Relaxed surfaces of Co4Ga2O9 (P-3c1)

Miller indices refer to the conventional cell with roughly a = 4.8 Å, c = 13.1 Å. A slab's termination, or an adsorbate's site, needn't be the most stable one. Unless it was free, the lattice is the bulk crystal's, which may come from another functional.

A (0001) slab (8 Co, 4 Ga and 18 O atoms), relaxed in r2SCAN with the first 11 atoms held:
30
Lattice="4.8396 0 0 -2.4198 4.1912 0 0 0 26.6821" pbc="T T F"
Co 2.42 1.397 11.297
O 1.507 0 12.209
O -0.753 1.305 12.209
O 1.666 2.886 12.209
Co 0 2.794 13.121
Ga 0 0 13.562
O 0.735 1.549 14.42
O -1.446 2.78 14.42
O 0.711 4.053 14.42
Co 2.42 1.397 15.311
Co 0 2.794 15.658
Ga 0 0 7.729
O -0.849 1.567 7.812
O 1.487 2.672 7.812
O -0.638 4.143 7.812
Co 2.42 1.397 8.794
Co 0 2.794 8.967
O 3.149 0.106 9.973
O 0.937 1.411 9.973
O 3.174 2.674 9.973
Ga 0 0 10.875
O 1.675 0.134 16.548
O 3.886 1.384 16.548
O 1.698 2.674 16.548
Ga 0 0 17.57
Co 2.42 1.397 17.784
O 3.256 0.052 18.764
O 0.837 1.346 18.764
O 3.167 2.794 18.764
Co 0 2.794 19.255

A (01-12) slab (24 Co, 12 Ga and 54 O atoms), relaxed in r2SCAN:
90
Lattice="4.8396 0 0 0 15.5548 0 0 0 23.2798" pbc="T T F"
O 0.722 7.017 7.042
O 1.697 14.795 7.042
O 0.752 1.786 7.09
O 1.695 4.353 7.066
O 1.667 9.564 7.09
O 0.725 12.131 7.066
Co 2.343 0.931 7.473
Co 0.118 3.508 7.507
Ga 2.308 6.141 7.47
Co 0.076 8.708 7.473
Co 2.302 11.286 7.507
Ga 0.112 13.919 7.47
O 3.958 5.06 8.045
O 3.391 7.635 8.014
O 3.301 12.837 8.045
O 3.868 15.412 8.014
O 3.406 2.404 8.076
O 3.853 10.181 8.076
Co 4.838 1.354 8.752
Ga 2.467 3.889 8.807
Co 4.838 6.567 8.767
Co 2.421 9.131 8.752
Ga 4.792 11.666 8.807
Co 2.421 14.344 8.767
O 1.682 0.53 9.139
O 0.738 8.308 9.139
O 0.722 3.063 9.198
O 1.697 10.841 9.198
O 1.65 5.725 9.266
O 0.77 13.503 9.266
O 4.066 6.584 10.53
O 3.194 14.362 10.53
O 4.126 1.439 10.553
O 3.156 3.999 10.6
O 3.134 9.217 10.553
O 4.103 11.776 10.6
Ga 2.445 0.638 10.926
Ga 4.815 8.416 10.926
Co 4.833 3.161 10.956
Co 2.411 5.762 10.974
Co 2.427 10.938 10.956
Co 0.009 13.539 10.974
O 1.45 2.123 11.622
O 1.494 7.277 11.64
O 0.97 9.901 11.622
O 0.926 15.054 11.64
O 0.97 4.652 11.657
O 1.45 12.43 11.657
Co 0.009 1.014 12.306
Co 2.427 3.615 12.324
Co 2.411 8.791 12.306
Co 4.833 11.393 12.324
Ga 4.815 6.138 12.354
Ga 2.445 13.915 12.354
O 4.103 2.777 12.68
O 3.134 5.337 12.727
O 3.156 10.555 12.68
O 4.126 13.114 12.727
O 3.194 0.192 12.75
O 4.066 7.969 12.75
O 0.77 1.05 14.014
O 1.65 8.828 14.014
O 1.697 3.712 14.082
O 0.738 6.245 14.14
O 0.722 11.49 14.082
O 1.682 14.023 14.14
Co 2.421 0.209 14.513
Ga 4.792 2.887 14.472
Co 2.421 5.422 14.528
Co 4.838 7.986 14.513
Ga 2.467 10.664 14.472
Co 4.838 13.199 14.528
O 3.301 1.716 15.234
O 3.853 4.372 15.204
O 3.958 9.493 15.234
O 3.406 12.15 15.204
O 3.391 6.918 15.266
O 3.868 14.696 15.266
Ga 0.112 0.634 15.81
Co 2.302 3.268 15.773
Co 0.076 5.845 15.807
Ga 2.308 8.412 15.81
Co 0.118 11.045 15.773
Co 2.343 13.622 15.807
O 0.725 2.422 16.214
O 1.667 4.99 16.19
O 0.722 7.536 16.238
O 1.695 10.2 16.214
O 0.752 12.767 16.19
O 1.697 15.313 16.238

A (10-14) slab (32 Co, 16 Ga and 72 O atoms), relaxed in r2SCAN:
120
Lattice="4.8396 0 0 0 21.2778 0 0 0 24.3438" pbc="T T F"
O 1.19 1.788 7.128
O 3.358 5.679 7.088
O 1.507 16.213 7.184
O 3.624 0.486 7.646
O 0.794 4.713 7.679
O 4.234 8.24 7.675
O 0.683 11.779 7.809
O 4.053 15.197 7.768
O 0.633 18.749 7.757
Co 4.766 6.333 7.934
Ga 0.124 2.997 7.99
Co 0.112 16.924 8.007
Co 0.001 10 8.109
Co 4.681 20.547 8.15
Ga 4.835 13.598 8.235
Co 2.292 1.35 8.507
Co 2.432 5.075 8.486
Ga 2.602 8.428 8.524
O 3.157 3.204 8.627
O 3.057 10.375 8.571
Co 2.304 12.108 8.635
Co 2.448 15.707 8.607
Ga 2.235 19.065 8.628
O 1.686 6.809 8.748
O 1.735 13.933 8.83
O 3.186 17.422 8.827
O 1.553 20.928 8.824
O 3.901 5.807 9.502
O 0.969 2.27 9.604
O 0.945 9.354 9.558
O 0.967 16.437 9.595
O 3.844 12.872 9.658
O 3.841 19.921 9.654
O 3.18 1.265 10.335
O 1.734 4.786 10.286
O 3.192 8.346 10.38
O 1.674 11.946 10.421
O 3.151 15.428 10.408
Co 2.453 3.013 10.492
Co 2.436 6.581 10.54
O 1.631 18.941 10.491
Ga 2.413 10.178 10.634
Co 2.422 13.694 10.622
Co 2.411 17.221 10.642
Ga 2.405 20.837 10.714
Ga 0.041 5.197 11.033
Co 0.01 1.721 11.143
Co 0.021 8.807 11.136
Co 4.838 12.376 11.205
Ga 4.828 15.883 11.163
Co 4.804 19.437 11.234
O 4.127 3.464 11.311
O 0.768 7.076 11.31
O 4.127 10.609 11.366
O 0.732 14.116 11.414
O 4.063 17.71 11.433
O 0.69 21.232 11.432
O 1.482 2.5 12.076
O 3.348 6.048 12.12
O 1.452 9.598 12.176
O 3.388 13.145 12.168
O 1.492 16.694 12.224
O 3.358 20.243 12.268
O 4.149 1.51 12.911
O 0.776 5.033 12.911
O 4.108 8.626 12.93
O 0.713 12.134 12.978
O 4.072 15.666 13.033
O 0.712 19.278 13.033
Co 0.035 3.305 13.11
Co 0.001 10.366 13.139
Ga 0.011 6.859 13.18
Co 4.818 13.935 13.208
Co 4.83 21.022 13.201
Ga 4.799 17.546 13.311
Ga 2.435 1.905 13.63
Co 2.429 5.521 13.702
Co 2.417 9.048 13.722
Ga 2.427 12.564 13.71
Co 2.403 16.161 13.804
O 3.208 3.801 13.853
O 1.688 7.315 13.936
O 3.166 10.797 13.922
Co 2.387 19.729 13.852
O 1.66 0.2 14.009
O 1.647 14.396 13.964
O 3.106 17.957 14.058
O 0.998 2.822 14.69
O 3.872 6.306 14.749
O 0.996 9.87 14.686
O 3.871 20.472 14.74
O 3.895 13.389 14.786
O 0.939 16.935 14.842
O 3.286 1.815 15.52
O 1.654 5.32 15.517
O 3.104 8.809 15.513
O 3.153 15.933 15.596
Ga 2.604 3.678 15.716
Co 2.392 7.036 15.737
Co 2.535 10.634 15.709
O 1.683 19.538 15.717
Co 2.547 0.115 15.837
O 1.782 12.367 15.773
Ga 2.238 14.314 15.82
Co 2.408 17.667 15.858
Ga 0.004 9.144 16.109
Co 0.159 2.195 16.194
Co 4.839 12.742 16.234
Co 4.727 5.818 16.337
Co 0.074 16.409 16.41
Ga 4.716 19.745 16.354
O 4.157 10.963 16.535
O 4.206 3.993 16.587
O 0.787 7.545 16.576
O 1.216 0.979 16.698
O 0.605 14.502 16.669
O 4.045 18.029 16.665
O 3.332 6.529 17.16
O 3.65 20.954 17.215
O 1.482 17.063 17.256

A (01-13) slab (32 Co, 16 Ga and 72 O atoms), relaxed in r2SCAN with the first 50 atoms held:
120
Lattice="4.8396 0 0 -2.4198 18.1599 0 0 0 27.4331" pbc="T T F"
Ga 0 7.191 11.346
O 1.446 3.111 11.408
O -0.753 9.071 11.351
O 1.685 15.273 11.546
Co 2.42 17.073 11.545
Co 2.42 4.711 11.789
O 3.131 6.476 11.841
O 0.913 0.538 11.921
O 0.711 12.761 12.002
Co 0 14.525 12.053
Co 0 2.164 12.298
O 4.105 3.963 12.296
O -0.974 16.126 12.434
O 1.666 10.166 12.492
Ga 2.42 12.045 12.497
O 3.173 1.442 12.863
O -1.446 13.642 12.92
Ga 0 17.722 12.858
O 0.735 7.644 13.058
Co 0 9.444 13.057
Co 2.42 15.242 13.301
O -0.913 11.069 13.433
O 1.709 17.007 13.353
O 1.709 5.131 13.514
Co 2.42 6.896 13.565
Co 0 12.694 13.81
O 0.735 14.494 13.809
O 3.394 8.497 13.946
O 0.753 2.537 14.004
Ga 0 4.416 14.009
O 3.865 6.013 14.432
Ga 2.42 10.093 14.37
O 1.666 11.973 14.375
O 1.685 0.015 14.57
Co 2.42 1.815 14.569
Co 0 7.613 14.813
O 3.333 3.44 14.945
O 0.711 9.378 14.865
O -1.709 15.662 15.026
Co 2.42 17.427 15.077
Co 2.42 5.065 15.322
O 1.685 6.865 15.321
O 3.865 0.868 15.458
O -0.753 13.067 15.516
Ga 0 14.947 15.521
Ga 0 2.464 15.882
O 0.753 4.344 15.887
O 0.974 16.544 15.944
O 3.155 10.546 16.082
Co 2.42 12.346 16.081
O 0.852 1.769 6.995
Co 2.334 1.006 7.511
O -0.678 17.43 7.468
O 3.344 2.58 7.684
O -1.707 14.902 8.014
Ga 2.539 16.743 8.045
O 3.911 0.145 8.276
O -0.752 12.407 8.531
Co -0.001 1.856 8.572
Co -0.123 14.177 8.609
Ga 2.411 3.682 8.709
O 0.631 3.665 8.821
O 0.88 15.792 8.853
O 3.127 9.908 8.956
Co 2.489 11.651 9.062
O 1.682 1.085 9.234
Co 0.017 17.411 9.244
O 1.43 13.205 9.386
O -0.741 7.31 9.491
Ga -0.119 9.131 9.523
O 0.967 10.697 9.805
Ga 2.369 14.807 9.812
O -1.642 16.692 9.891
O 3.184 4.777 9.974
Co 2.483 6.624 10.083
Co -0.001 12.31 10.246
O 4.096 2.255 10.429
O 1.532 8.191 10.351
O -0.728 14.068 10.353
Co 0.014 3.993 10.548
Co 2.419 9.802 10.745
O 3.156 11.577 10.774
O 0.991 5.609 10.899
Ga 2.438 1.476 10.993
O 0.766 17.794 10.972
Co -0.027 18.15 16.334
O 1.69 1.754 16.369
O -0.73 8.063 16.516
O 1.512 13.941 16.472
Co -0.003 9.823 16.617
Co 2.453 15.543 16.804
O -1.699 17.387 16.855
O 3.164 5.449 16.979
O 0.974 11.434 17.04
Ga 2.362 7.336 17.062
Ga -0.087 13.008 17.352
O 1.426 8.934 17.488
O -0.668 14.872 17.518
O 4.049 2.94 17.592
Co -0.031 4.718 17.619
Co 2.49 10.498 17.789
O 3.134 12.245 17.875
O 3.088 0.431 18.034
O 0.86 6.334 18.034
Co 2.361 2.207 18.132
Co -0.131 7.962 18.266
O -0.756 9.735 18.333
O 1.824 15.766 18.41
O 1.407 3.818 18.564
Ga 2.374 17.738 18.651
Ga 2.494 5.392 18.819
O 3.124 7.227 18.858
O 0.857 1.309 19.005
Co 0.294 15.952 19.108
Co -0.135 2.879 19.304
O 4.081 4.63 19.4
O -0.998 17.013 19.549
Co 2.396 0.38 19.76
O 3.122 2.114 19.847
O 1.224 17.303 20.159
